Relaxed point defects in Bi3S2Na3Se4 (P-3m1)

Each is one defect in a periodic cell, named by the atoms that it adds and removes. Nearby atoms may have rearranged, and its site needn't be the most stable one. Unless it was free, the lattice is the bulk crystal's, which may come from another functional.

One Bi vacancy (Bi20Na21S14Se28, net moment 1 μB), relaxed in r2SCAN+rVV10:
83
Lattice="-8.2519 -7.1464 0 6.1889 17.8659 0 4.126 0 -20.672" pbc="T T T"
Bi -2.033 -3.584 -20.656
Bi 0.011 0.004 -20.666
Bi 2.088 3.564 -20.661
Bi 4.147 7.139 -20.653
Bi 2.087 10.702 -20.664
Bi 6.212 10.718 -20.653
Bi 8.273 14.281 -20.661
S -2.058 -1.185 -19.095
S 2.085 -1.195 -19.096
S 0.027 2.358 -19.096
S 4.144 2.367 -19.088
S 2.089 5.961 -19.078
S 4.146 9.528 -19.098
S 6.218 13.085 -19.093
Na 0.054 -2.351 -17.422
Na 0.045 4.71 -17.357
Na 4.115 4.688 -17.371
Na 6.223 8.334 -17.399
Na 2.062 8.374 -17.386
Na 2.14 1.2 -17.343
Na 4.096 11.929 -17.333
Se -1.94 -3.456 -15.679
Se 0.045 0.011 -15.565
Se 4.117 7.172 -15.572
Se 6.173 10.698 -15.612
Se 2.06 3.579 -15.532
Se -0.066 7.057 -15.483
Se 2.066 10.651 -15.536
Bi 4.091 9.411 -14.005
Bi 6.093 13.184 -14.013
Bi -1.929 -1.218 -13.921
Bi 0.048 2.398 -13.865
Bi 2.014 5.767 -13.89
Bi 8.382 16.757 -13.807
Se -3.608 -4.776 -12.818
Se 6.156 15.431 -12.157
Se -4.048 -2.572 -12.125
Se -2.079 1.177 -12.141
Se 2.002 1.152 -12.088
Se -0.013 4.753 -12.133
Se 2.12 8.371 -12.106
Na 0.036 7.144 -10.371
Na -0.037 -0.045 -10.341
Na -1.929 3.462 -10.286
Na 2.038 3.545 -10.319
Na 4.171 7.197 -10.289
Na 2.026 10.749 -10.34
Na 4.169 14.271 -10.288
Se -4.105 -4.777 -8.504
Se -2.054 -1.205 -8.5
Se 0.041 2.344 -8.483
Se 2.096 5.942 -8.526
Se 0.011 9.511 -8.509
Se 4.148 9.557 -8.532
Se 6.208 13.065 -8.546
Bi -6.154 -5.983 -6.781
Bi -4.107 -2.39 -6.788
Bi -2.048 1.182 -6.783
Bi 0.03 4.739 -6.799
Bi 2.076 8.325 -6.809
Bi 4.15 11.905 -6.795
Bi 6.206 15.465 -6.8
Se -4.112 -0.009 -5.079
Se 0.01 -0.026 -5.088
Se -2.033 3.566 -5.082
Se 2.073 3.559 -5.079
Se 0.028 7.138 -5.094
Se 2.094 10.697 -5.077
Se 4.147 14.283 -5.076
Na -2.051 -1.202 -3.254
Na -4.102 2.373 -3.255
Na 0.021 2.369 -3.254
Na 2.081 5.944 -3.254
Na -2.037 5.95 -3.257
Na 0.024 9.515 -3.257
Na 2.087 13.089 -3.258
S -4.11 -2.403 -1.561
S -2.044 1.193 -1.563
S 0.022 4.751 -1.559
S -2.048 8.338 -1.57
S 2.088 8.328 -1.567
S 0.026 11.907 -1.561
S 4.157 11.903 -1.562
